Relaxed structures from a DFT study of Mo(N(CH3)2)4 adsorbed on Si-terminated tetragonal MoSi2(112) precovered with 15.7 Si per nm²

They can include metastable forms and reference structures, such as a clean host or a free molecule. Learned potentials proposed many of the starting structures, and made any amorphous part.

A slab (C8H24Mo33N4Si106), relaxed in rev-vdW-DF2 with the first 64 atoms held:
175
Lattice="12.8556 0 0 -0.0108 12.8556 0 0 0 30" pbc="T T F"
Si 0.033 0.033 6
Si 6.461 0.033 6
Si 3.244 3.247 6
Si 9.672 3.247 6
Si 0.028 6.461 6
Si 6.456 6.461 6
Si 3.239 9.675 6
Si 9.667 9.675 6
Si 4.03 0.817 6.673
Si 10.458 0.817 6.673
Si 0.814 4.031 6.673
Si 7.242 4.031 6.673
Si 4.025 7.245 6.673
Si 10.453 7.245 6.673
Si 0.808 10.459 6.673
Si 7.236 10.459 6.673
Mo 1.63 1.631 7.321
Mo 8.058 1.631 7.321
Mo 4.841 4.845 7.321
Mo 11.269 4.845 7.321
Mo 1.624 8.059 7.321
Mo 8.052 8.059 7.321
Mo 4.836 11.273 7.321
Mo 11.263 11.273 7.321
Si 5.657 2.445 7.968
Si 12.085 2.445 7.968
Si 2.44 5.659 7.968
Si 8.868 5.659 7.968
Si 5.652 8.873 7.968
Si 12.079 8.873 7.968
Si 2.435 12.087 7.968
Si 8.863 12.087 7.968
Si 0.015 0.015 8.641
Si 6.443 0.015 8.641
Si 3.226 3.229 8.641
Si 9.654 3.229 8.641
Si 0.01 6.443 8.641
Si 6.438 6.443 8.641
Si 3.221 9.657 8.641
Si 9.649 9.657 8.641
Mo 4.042 0.829 9.289
Mo 10.47 0.829 9.289
Mo 0.826 4.043 9.289
Mo 7.253 4.043 9.289
Mo 4.037 7.257 9.289
Mo 10.465 7.257 9.289
Mo 0.82 10.471 9.289
Mo 7.248 10.471 9.289
Si 1.642 1.643 9.937
Si 8.069 1.643 9.937
Si 4.853 4.857 9.937
Si 11.281 4.857 9.937
Si 1.636 8.071 9.937
Si 8.064 8.071 9.937
Si 4.847 11.285 9.937
Si 11.275 11.285 9.937
Si 5.639 2.427 10.609
Si 12.066 2.427 10.609
Si 2.422 5.641 10.609
Si 8.85 5.641 10.609
Si 5.633 8.855 10.609
Si 12.061 8.855 10.609
Si 2.417 12.069 10.609
Si 8.845 12.069 10.609
Mo 6.456 6.428 11.24
Mo 0.032 0.033 11.332
Mo 6.43 0.033 11.291
Mo 3.235 3.236 11.295
Mo 9.66 3.249 11.283
Mo 0.011 6.453 11.29
Mo 3.241 9.657 11.277
Mo 9.664 9.674 11.336
Si 7.276 4.011 11.827
Si 4.047 0.827 11.927
Si 10.45 0.851 11.893
Si 0.834 4.011 11.879
Si 4.047 7.259 11.873
Si 10.467 7.287 11.902
Si 7.249 10.442 11.866
Si 0.839 10.486 11.928
Si 4.728 4.855 12.501
Si 1.619 8.03 12.457
Si 8.011 8.005 12.505
Si 7.998 1.631 12.572
Si 11.27 4.82 12.628
Si 4.859 11.229 12.623
Si 11.268 11.309 12.612
Si 1.645 1.623 12.655
Mo 2.368 5.657 13.197
Mo 5.678 8.742 13.192
Mo 8.738 12.107 13.195
Mo 12.056 2.384 13.294
Mo 5.635 2.457 13.296
Mo 8.89 5.698 13.255
Mo 12.141 8.924 13.308
Mo 2.452 11.987 13.275
Si 9.559 3.279 13.812
Si 3.33 9.573 13.844
Si 6.337 0.062 13.898
Si 12.714 6.517 13.868
Si 6.587 4.876 14.015
Si 9.639 9.874 14.02
Si 0.116 0.094 14.076
Si 3.189 3.388 14.062
Si 4.559 6.688 14.333
Si 0.581 4.312 14.422
Si 7.019 10.517 14.427
Si 10.561 0.425 14.492
Si 3.436 1.044 14.606
Si 10.385 7.357 14.565
Si 7.301 7.269 14.803
Si 0.758 10.596 14.773
Si 1.496 8.206 14.897
Si 7.529 2.491 15.11
Si 8.198 0.252 15.608
Si 4.976 3.39 15.735
Si 9.596 4.848 15.719
Si 4.983 9.107 15.694
Si 11.352 9.936 15.687
Si 3.539 11.252 15.678
Si 10.915 2.711 15.796
Si 2.298 6.173 15.784
Si 0.425 2.488 15.891
Si 8.652 8.842 16.051
Si 5.746 12.377 16.234
Si 6.075 5.584 16.321
Si 11.592 6.007 16.277
Si 11.861 12.166 16.387
Si 2.422 1.308 16.8
Si 4.255 7.065 16.845
Si 6.785 10.285 16.84
Si 0.628 4.772 16.931
Si 10.08 0.804 16.982
Si 10.668 8.082 17.046
Si 1.791 10.16 16.966
Si 7.782 4.024 17.053
Si 4.925 1.516 17.325
Si 1.105 12.344 17.468
H 3.998 10.724 18.293
H 3.005 4.203 18.48
H 0.191 1.959 18.741
N 5.515 1.745 19.035
Mo 3.256 1.002 19.106
H 7.564 1.206 19.108
H 5.149 3.839 19.101
H 6.414 12.679 19.098
N 1.118 0.099 19.239
H 11.926 0.699 19.349
C 4.21 10.802 19.366
C 6.591 0.838 19.48
C 0.078 1.136 19.461
C 2.707 4.094 19.53
H 5.263 10.492 19.53
C 5.726 3.074 19.631
H 6.789 3.353 19.561
H 1.679 4.49 19.634
N 3.994 12.151 19.841
N 2.754 2.703 19.937
H 3.569 10.066 19.895
H 1.605 11.057 20.058
H 3.37 4.721 20.159
H 12.735 11.494 20.19
C 0.912 11.884 20.242
H 0.169 1.547 20.478
H 6.63 0.807 20.581
H 5.428 3.065 20.695
H 1.078 12.281 21.258
C 4.33 12.258 21.252
C 2.503 2.575 21.367
H 5.323 11.81 21.455
H 4.381 0.454 21.579
H 1.559 3.083 21.64
H 2.406 1.518 21.666
H 3.594 11.727 21.89
H 3.314 3.033 21.967

A slab (C8H24Mo33N4Si106), relaxed in rev-vdW-DF2 with the first 64 atoms held:
175
Lattice="12.8556 0 0 -0.0108 12.8556 0 0 0 30" pbc="T T F"
Si 0.033 0.033 6
Si 6.461 0.033 6
Si 3.244 3.247 6
Si 9.672 3.247 6
Si 0.028 6.461 6
Si 6.456 6.461 6
Si 3.239 9.675 6
Si 9.667 9.675 6
Si 4.03 0.817 6.673
Si 10.458 0.817 6.673
Si 0.814 4.031 6.673
Si 7.242 4.031 6.673
Si 4.025 7.245 6.673
Si 10.453 7.245 6.673
Si 0.808 10.459 6.673
Si 7.236 10.459 6.673
Mo 1.63 1.631 7.321
Mo 8.058 1.631 7.321
Mo 4.841 4.845 7.321
Mo 11.269 4.845 7.321
Mo 1.624 8.059 7.321
Mo 8.052 8.059 7.321
Mo 4.836 11.273 7.321
Mo 11.263 11.273 7.321
Si 5.657 2.445 7.968
Si 12.085 2.445 7.968
Si 2.44 5.659 7.968
Si 8.868 5.659 7.968
Si 5.652 8.873 7.968
Si 12.079 8.873 7.968
Si 2.435 12.087 7.968
Si 8.863 12.087 7.968
Si 0.015 0.015 8.641
Si 6.443 0.015 8.641
Si 3.226 3.229 8.641
Si 9.654 3.229 8.641
Si 0.01 6.443 8.641
Si 6.438 6.443 8.641
Si 3.221 9.657 8.641
Si 9.649 9.657 8.641
Mo 4.042 0.829 9.289
Mo 10.47 0.829 9.289
Mo 0.826 4.043 9.289
Mo 7.253 4.043 9.289
Mo 4.037 7.257 9.289
Mo 10.465 7.257 9.289
Mo 0.82 10.471 9.289
Mo 7.248 10.471 9.289
Si 1.642 1.643 9.937
Si 8.069 1.643 9.937
Si 4.853 4.857 9.937
Si 11.281 4.857 9.937
Si 1.636 8.071 9.937
Si 8.064 8.071 9.937
Si 4.847 11.285 9.937
Si 11.275 11.285 9.937
Si 5.639 2.427 10.609
Si 12.066 2.427 10.609
Si 2.422 5.641 10.609
Si 8.85 5.641 10.609
Si 5.633 8.855 10.609
Si 12.061 8.855 10.609
Si 2.417 12.069 10.609
Si 8.845 12.069 10.609
Mo 0.034 0.022 11.216
Mo 6.451 6.448 11.226
Mo 6.429 0.027 11.277
Mo 3.227 3.248 11.302
Mo 9.662 3.24 11.278
Mo 0.019 6.445 11.289
Mo 3.231 9.669 11.276
Mo 9.661 9.652 11.37
Si 4.051 0.82 11.911
Si 10.454 0.833 11.87
Si 0.816 4.027 11.88
Si 7.266 4.06 11.873
Si 4.038 7.263 11.88
Si 10.482 7.266 11.932
Si 7.242 10.466 11.887
Si 0.83 10.51 11.956
Si 1.592 1.581 12.491
Si 7.994 1.647 12.533
Si 1.608 8.04 12.536
Si 8.012 7.967 12.534
Si 4.836 4.865 12.588
Si 11.303 11.246 12.559
Si 4.85 11.265 12.627
Si 11.282 4.801 12.677
Mo 12.076 2.337 13.247
Mo 5.62 2.471 13.193
Mo 2.376 5.652 13.231
Mo 5.653 8.779 13.197
Mo 8.741 12.127 13.179
Mo 8.892 5.619 13.273
Mo 2.46 12.066 13.265
Mo 12.123 8.848 13.357
Si 9.666 3.148 13.828
Si 0.025 6.379 13.847
Si 3.279 9.619 13.829
Si 6.367 0.12 13.926
Si 3.159 3.326 13.923
Si 9.551 9.8 14.025
Si 11.114 0.093 14.225
Si 6.886 4.483 14.329
Si 4.509 6.754 14.348
Si 3.679 1.021 14.545
Si 0.767 3.933 14.468
Si 7.068 10.56 14.462
Si 0.758 0.667 14.622
Si 10.639 7.036 14.576
Si 7.162 7.099 14.709
Si 0.437 10.991 14.654
Si 1.336 8.653 15.032
Si 8.709 1.077 15.074
Si 6.717 2.263 15.554
Si 3.456 11.27 15.648
Si 2.157 6.562 15.741
Si 4.973 9.243 15.685
Si 11.175 10.079 15.742
Si 11.128 2.771 15.812
Si 4.606 3.442 15.795
Si 9.469 4.72 15.758
Si 8.38 8.754 15.959
Si 5.805 5.6 16.298
Si 5.446 12.528 16.259
Si 11.013 12.344 16.527
Si 0.357 3.511 16.721
Si 1.572 1.442 16.831
Si 11.027 6.194 16.777
Si 4.184 7.267 16.827
Si 6.732 10.413 16.836
Si 1.638 10.354 16.904
Si 3.947 1.444 16.97
Si 7.522 4.033 16.997
Si 0.399 12.318 17.11
Si 9.736 1.349 17.212
Si 10.36 8.398 17.215
Si 0.514 5.777 17.362
H 10.952 4.197 18.631
H 2.106 7.623 18.919
N 10.031 8.685 18.989
H 7.904 8.776 19.024
H 8.588 7.12 19.068
Mo 11.85 7.21 19.092
H 11.067 10.541 19.066
N 0.855 5.915 19.162
H 2.977 6.099 19.242
H 9.296 10.668 19.208
H 9.313 4.452 19.281
H 0.244 9.765 19.298
C 8.72 8.15 19.427
C 10.395 4.498 19.527
C 2.074 6.683 19.489
C 10.176 10.064 19.492
H 0.014 4.029 19.682
H 1.788 4.119 19.817
C 0.847 4.677 19.968
N 10.764 5.834 19.971
H 10.578 3.748 20.321
C 0.354 9.494 20.361
H 8.658 8.163 20.526
H 2.09 6.917 20.564
N 12.638 8.186 20.632
H 1.441 9.508 20.58
H 10.263 10.056 20.592
H 0.757 4.931 21.037
H 12.733 10.289 20.968
H 9.081 5.874 21.261
C 10.168 6.077 21.283
H 10.325 7.112 21.607
H 10.607 5.396 22.038
C 0.028 7.775 22
H 12.611 6.724 22.155
H 1.094 7.903 22.277
H 12.298 8.392 22.712

A slab (C8H24Mo33N4Si106), relaxed in rev-vdW-DF2 with the first 64 atoms held:
175
Lattice="12.8556 0 0 -0.0108 12.8556 0 0 0 30" pbc="T T F"
Si 0.033 0.033 6
Si 6.461 0.033 6
Si 3.244 3.247 6
Si 9.672 3.247 6
Si 0.028 6.461 6
Si 6.456 6.461 6
Si 3.239 9.675 6
Si 9.667 9.675 6
Si 4.03 0.817 6.673
Si 10.458 0.817 6.673
Si 0.814 4.031 6.673
Si 7.242 4.031 6.673
Si 4.025 7.245 6.673
Si 10.453 7.245 6.673
Si 0.808 10.459 6.673
Si 7.236 10.459 6.673
Mo 1.63 1.631 7.321
Mo 8.058 1.631 7.321
Mo 4.841 4.845 7.321
Mo 11.269 4.845 7.321
Mo 1.624 8.059 7.321
Mo 8.052 8.059 7.321
Mo 4.836 11.273 7.321
Mo 11.263 11.273 7.321
Si 5.657 2.445 7.968
Si 12.085 2.445 7.968
Si 2.44 5.659 7.968
Si 8.868 5.659 7.968
Si 5.652 8.873 7.968
Si 12.079 8.873 7.968
Si 2.435 12.087 7.968
Si 8.863 12.087 7.968
Si 0.015 0.015 8.641
Si 6.443 0.015 8.641
Si 3.226 3.229 8.641
Si 9.654 3.229 8.641
Si 0.01 6.443 8.641
Si 6.438 6.443 8.641
Si 3.221 9.657 8.641
Si 9.649 9.657 8.641
Mo 4.042 0.829 9.289
Mo 10.47 0.829 9.289
Mo 0.826 4.043 9.289
Mo 7.253 4.043 9.289
Mo 4.037 7.257 9.289
Mo 10.465 7.257 9.289
Mo 0.82 10.471 9.289
Mo 7.248 10.471 9.289
Si 1.642 1.643 9.937
Si 8.069 1.643 9.937
Si 4.853 4.857 9.937
Si 11.281 4.857 9.937
Si 1.636 8.071 9.937
Si 8.064 8.071 9.937
Si 4.847 11.285 9.937
Si 11.275 11.285 9.937
Si 5.639 2.427 10.609
Si 12.066 2.427 10.609
Si 2.422 5.641 10.609
Si 8.85 5.641 10.609
Si 5.633 8.855 10.609
Si 12.061 8.855 10.609
Si 2.417 12.069 10.609
Si 8.845 12.069 10.609
Mo 0.038 0.023 11.221
Mo 6.45 6.438 11.247
Mo 6.438 0.033 11.281
Mo 3.215 3.235 11.292
Mo 9.671 3.242 11.281
Mo 0.017 6.442 11.299
Mo 3.229 9.668 11.284
Mo 9.662 9.667 11.376
Si 7.314 3.992 11.804
Si 4.061 0.836 11.923
Si 10.464 0.827 11.893
Si 0.814 4.007 11.879
Si 4.027 7.286 11.884
Si 10.485 7.283 11.945
Si 7.253 10.463 11.889
Si 0.834 10.518 11.972
Si 1.586 1.579 12.513
Si 4.687 4.885 12.456
Si 1.607 8.038 12.548
Si 8.017 7.995 12.531
Si 8.046 1.62 12.558
Si 4.851 11.25 12.608
Si 11.316 11.267 12.592
Si 11.287 4.804 12.69
Mo 5.65 2.505 13.19
Mo 2.372 5.63 13.244
Mo 5.66 8.78 13.2
Mo 8.725 12.108 13.231
Mo 12.049 2.328 13.256
Mo 8.893 5.679 13.284
Mo 2.502 12.075 13.277
Mo 12.132 8.853 13.385
Si 9.62 3.235 13.84
Si 3.28 9.62 13.841
Si 6.351 0.138 13.888
Si 3.228 3.341 13.927
Si 6.538 4.98 13.87
Si 0.022 6.406 13.857
Si 9.619 9.831 14.056
Si 11.014 0.134 14.29
Si 4.51 6.731 14.331
Si 0.632 4.028 14.448
Si 7.026 10.542 14.459
Si 3.705 1.083 14.551
Si 10.64 7.033 14.61
Si 0.773 0.679 14.658
Si 0.496 11.037 14.68
Si 7.29 7.266 14.809
Si 7.485 2.479 15.013
Si 1.354 8.646 15.072
Si 8.27 0.358 15.616
Si 3.533 11.286 15.639
Si 5.185 3.372 15.679
Si 4.936 9.151 15.683
Si 9.29 4.714 15.788
Si 2.111 6.511 15.763
Si 11.285 10.107 15.761
Si 10.928 2.683 15.867
Si 8.49 8.885 16.035
Si 5.689 12.414 16.199
Si 6.007 5.677 16.267
Si 11.107 12.368 16.583
Si 0.242 3.456 16.671
Si 1.734 1.522 16.807
Si 10.907 6.176 16.825
Si 4.191 7.135 16.785
Si 4.208 1.468 16.886
Si 6.68 10.295 16.876
Si 1.702 10.395 16.907
Si 7.419 3.86 17.138
Si 0.523 12.402 17.082
Si 10.46 8.445 17.271
Si 9.655 1.168 17.403
Si 0.417 5.721 17.36
H 10.749 4.23 18.676
H 2.162 7.392 18.933
N 10.145 8.764 19.041
Mo 11.882 7.184 19.11
H 8.619 7.285 19.15
H 8.03 8.976 19.13
H 11.29 10.558 19.094
N 0.797 5.772 19.158
H 2.928 5.8 19.185
H 0.418 9.65 19.275
H 9.533 10.787 19.28
H 9.159 4.588 19.394
C 2.076 6.44 19.475
C 8.819 8.304 19.509
C 10.383 10.131 19.541
H 12.691 3.934 19.634
C 10.252 4.568 19.594
H 1.612 3.905 19.769
C 0.71 4.52 19.934
N 10.723 5.877 20.017
C 0.544 9.375 20.337
H 10.42 3.807 20.382
H 1.635 9.327 20.524
H 2.138 6.638 20.555
N 12.76 8.105 20.633
H 8.784 8.315 20.609
H 10.494 10.116 20.638
H 0.634 4.752 21.01
H 0.134 10.201 20.952
C 10.195 6.163 21.348
H 9.096 6.032 21.368
H 10.431 7.185 21.661
C 0.172 7.68 21.992
H 10.615 5.456 22.091
H 12.708 6.643 22.155
H 1.25 7.756 22.236
H 12.493 8.323 22.722

A slab (C8H24Mo33N4Si106), relaxed in rev-vdW-DF2 with the first 64 atoms held:
175
Lattice="12.8556 0 0 -0.0108 12.8556 0 0 0 30" pbc="T T F"
Si 0.033 0.033 6
Si 6.461 0.033 6
Si 3.244 3.247 6
Si 9.672 3.247 6
Si 0.028 6.461 6
Si 6.456 6.461 6
Si 3.239 9.675 6
Si 9.667 9.675 6
Si 4.03 0.817 6.673
Si 10.458 0.817 6.673
Si 0.814 4.031 6.673
Si 7.242 4.031 6.673
Si 4.025 7.245 6.673
Si 10.453 7.245 6.673
Si 0.808 10.459 6.673
Si 7.236 10.459 6.673
Mo 1.63 1.631 7.321
Mo 8.058 1.631 7.321
Mo 4.841 4.845 7.321
Mo 11.269 4.845 7.321
Mo 1.624 8.059 7.321
Mo 8.052 8.059 7.321
Mo 4.836 11.273 7.321
Mo 11.263 11.273 7.321
Si 5.657 2.445 7.968
Si 12.085 2.445 7.968
Si 2.44 5.659 7.968
Si 8.868 5.659 7.968
Si 5.652 8.873 7.968
Si 12.079 8.873 7.968
Si 2.435 12.087 7.968
Si 8.863 12.087 7.968
Si 0.015 0.015 8.641
Si 6.443 0.015 8.641
Si 3.226 3.229 8.641
Si 9.654 3.229 8.641
Si 0.01 6.443 8.641
Si 6.438 6.443 8.641
Si 3.221 9.657 8.641
Si 9.649 9.657 8.641
Mo 4.042 0.829 9.289
Mo 10.47 0.829 9.289
Mo 0.826 4.043 9.289
Mo 7.253 4.043 9.289
Mo 4.037 7.257 9.289
Mo 10.465 7.257 9.289
Mo 0.82 10.471 9.289
Mo 7.248 10.471 9.289
Si 1.642 1.643 9.937
Si 8.069 1.643 9.937
Si 4.853 4.857 9.937
Si 11.281 4.857 9.937
Si 1.636 8.071 9.937
Si 8.064 8.071 9.937
Si 4.847 11.285 9.937
Si 11.275 11.285 9.937
Si 5.639 2.427 10.609
Si 12.066 2.427 10.609
Si 2.422 5.641 10.609
Si 8.85 5.641 10.609
Si 5.633 8.855 10.609
Si 12.061 8.855 10.609
Si 2.417 12.069 10.609
Si 8.845 12.069 10.609
Mo 3.225 3.229 11.239
Mo 6.447 6.444 11.24
Mo 0.033 0.008 11.262
Mo 6.43 0.032 11.268
Mo 9.656 3.246 11.271
Mo 0.017 6.454 11.344
Mo 9.661 9.645 11.319
Mo 3.229 9.675 11.304
Si 10.469 0.859 11.869
Si 0.845 4.042 11.935
Si 7.253 4.065 11.946
Si 4.059 7.26 11.942
Si 10.476 7.254 11.925
Si 0.873 10.456 11.884
Si 7.255 10.465 11.9
Si 4.037 0.854 11.951
Si 1.609 1.603 12.417
Si 7.993 1.663 12.531
Si 4.775 4.79 12.51
Si 8.015 8 12.479
Si 11.198 11.293 12.49
Si 11.272 4.804 12.646
Si 1.634 8.025 12.587
Si 4.855 11.254 12.627
Mo 8.844 12.129 13.127
Mo 5.58 2.429 13.236
Mo 12.082 2.385 13.228
Mo 2.405 5.626 13.247
Mo 8.864 5.645 13.241
Mo 5.674 8.816 13.229
Mo 12.113 8.901 13.336
Mo 2.453 12.107 13.398
Si 6.447 0.056 13.815
Si 9.642 3.168 13.812
Si 3.322 9.618 13.849
Si -0.002 6.449 13.999
Si 9.554 9.823 13.969
Si 0.12 11.298 14.155
Si 11.075 0.262 14.34
Si 6.648 4.696 14.347
Si 4.745 6.613 14.382
Si 1.045 3.734 14.522
Si 7.099 10.701 14.528
Si 3.747 1.173 14.645
Si 3.598 3.678 14.561
Si 10.405 7.223 14.554
Si 0.91 1.01 14.652
Si 7.368 7.298 14.67
Si 8.644 1.062 15.004
Si 1.292 8.859 15.076
Si 2.287 6.748 15.513
Si 6.521 1.933 15.597
Si 3.923 11.475 15.623
Si 11.216 2.77 15.71
Si 9.6 4.711 15.677
Si 11.17 9.705 15.709
Si 5.226 9.404 15.766
Si 8.621 8.836 16.088
Si 1.727 11.006 16.172
Si 11.711 5.806 16.262
Si 7.426 4.009 16.522
Si 11.63 11.925 16.471
Si 10.164 0.901 16.81
Si 0.363 3.658 16.823
Si 4.359 7.399 16.786
Si 5.358 0.159 16.872
Si 7.053 10.569 16.903
Si 1.244 1.376 16.987
Si 4.004 4.018 16.981
Si 10.567 7.817 17.046
Si 3.582 1.689 17.07
Si 1.974 5.297 17.323
Si 5.862 5.573 17.296
Si 0.597 12.144 17.917
H 1.823 8.158 18.048
H 0.153 7.579 18.362
H 6.685 7.977 18.603
C 1.19 7.585 18.739
H 4.933 9.082 18.84
N 1.701 6.199 18.886
Mo 3.963 6.084 19.047
N 6.249 5.945 19.062
H 8.102 6.999 19.059
H 7.921 4.66 19.343
C 7.032 7.178 19.27
H 2.871 3.207 19.569
H 12.647 5.554 19.569
H 3.499 9.78 19.632
H 6.332 3.909 19.672
H 1.202 8.086 19.716
C 6.915 4.834 19.768
C 4.355 9.086 19.77
H 1.129 4.427 19.921
C 0.853 5.485 19.866
N 3.884 7.752 20.121
H 6.927 7.521 20.314
C 3.415 3.394 20.504
N 3.952 4.746 20.541
H 4.224 2.639 20.578
H 4.987 9.507 20.578
H 7.031 5.084 20.833
H 0.971 5.939 20.862
H 2.729 3.216 21.357
C 3.197 7.829 21.408
H 2.412 8.609 21.399
H 2.738 6.871 21.674
C 4.583 4.966 21.837
H 5.094 5.936 21.868
H 5.316 4.17 22.073
H 3.909 8.11 22.209
H 3.823 4.943 22.644
